Relaxed structures: Fm-3m BaSe(100) on I4/mmm Ca4Sb2O(001)

1 cell of BaSe(100) on 1 of Ca4Sb2O(001), with [01-1] along [010]; the film is strained by +0.1% and +0.1% in the plane and +0.2% along its normal. The learned potential PET-MAD placed the film on the substrate, for up to three pairs of terminations. DFT then relaxed up to 6 Å on each side of the interface, with the rest of the substrate held and the rest of the film rigid, and the same atoms of each slab alone.

The interface (6 Ba, 12 Ca, 3 O, 6 Sb and 6 Se atoms), relaxed in r2SCAN+rVV10:
33
Lattice="4.679 0 0 0 4.679 0 0 0 56" pbc="T T F"
Ca 0 0 7.532
Sb 2.336 2.341 7.768
O 0 4.677 10.001
Ca 0.001 2.338 10.059
Ca 2.338 4.676 10.057
Sb 2.339 2.339 12.325
Ca 0 0 12.747
Ca 2.339 2.339 15.501
Sb 0 0 15.924
Ca 2.339 0 18.188
Ca 0 2.339 18.188
O 2.339 2.339 18.188
Sb 0 0 20.452
Ca 2.339 2.339 20.874
Ca 0 0 23.628
Sb 2.339 2.339 24.05
Ca 0.001 2.339 26.302
O 0.001 4.678 26.315
Ca 2.34 4.678 26.302
Sb 2.341 2.339 28.556
Ca 0.002 4.678 28.991
Ba 2.343 2.338 32.004
Se 0.003 4.677 31.973
Se 2.345 2.335 35.309
Ba 0.005 4.675 35.287
Ba 2.345 2.333 38.599
Se 0.006 4.673 38.599
Se 2.345 2.333 41.911
Ba 0.006 4.673 41.911
Se 0.007 0 45.223
Ba 2.349 2.338 45.229
Se 2.347 2.338 48.48
Ba 0.008 4.676 48.457

The strained slab of Fm-3m BaSe(100) alone (6 Ba and 6 Se atoms), relaxed in r2SCAN+rVV10:
12
Lattice="4.679 0 0 0 4.679 0 0 0 30.24" pbc="T T F"
Ba 2.347 2.333 6.914
Se 0.006 4.675 6.892
Ba 0.006 4.671 10.145
Se 2.344 2.335 10.15
Ba 2.347 2.328 13.467
Se 0.008 4.668 13.467
Se 2.347 2.328 16.779
Ba 0.008 4.668 16.779
Ba 2.351 2.333 20.098
Se 0.009 4.674 20.092
Se 2.349 2.333 23.348
Ba 0.01 4.671 23.325
